Relaxed crystal structures

AgAl3As2Te2 (P-4m2), relaxed in HSE06+D3:
{"group": "P-4m2", "cell": {"a": 4.08, "c": 12.245}, "sites": [["Ag", "1a", 0, 0, 0], ["Al", "1d", 0, 0, 0.5], ["Al", "2f", 0.5, 0.5, 0.2775], ["As", "2g", 0, 0.5, 0.3887], ["Te", "2g", 0, 0.5, 0.8516]]}

GaAlN2 (P3m1), relaxed in HSE06+D3:
{"group": "P3m1", "cell": {"a": 3.121, "c": 5.044}, "sites": [["Ga", "1a", 0, 0, 0], ["Al", "1b", "1/3", "2/3", 0.4983], ["N", "1a", 0, 0, 0.3857], ["N", "1b", "1/3", "2/3", 0.8707]]}

SrAlSiN3 (P21), relaxed in HSE06+D3:
{"group": "P2_1", "cell": {"a": 5.638, "b": 5.107, "c": 5.669, "beta": 119.42}, "sites": [["Sr", "2a", 0.1832, 0, 0.188], ["Al", "2a", 0.4743, 0.9823, 0.827], ["Si", "2a", 0.17, 0.4872, 0.5269], ["N", "2a", 0.1396, 0.157, 0.6039], ["N", "2a", 0.281, 0.5008, 0.2971], ["N", "2a", 0.3822, 0.6336, 0.835]]}

MgAlSiN3 (P21), relaxed in HSE06+D3:
{"group": "P2_1", "cell": {"a": 5.414, "b": 4.846, "c": 5.416, "beta": 120.16}, "sites": [["Mg", "2a", 0.1699, 0.005, 0.1707], ["Al", "2a", 0.4961, 0.9899, 0.8305], ["Si", "2a", 0.1663, 0.4917, 0.5044], ["N", "2a", 0.1487, 0.131, 0.5309], ["N", "2a", 0.1964, 0.5725, 0.214], ["N", "2a", 0.4529, 0.6067, 0.8198]]}
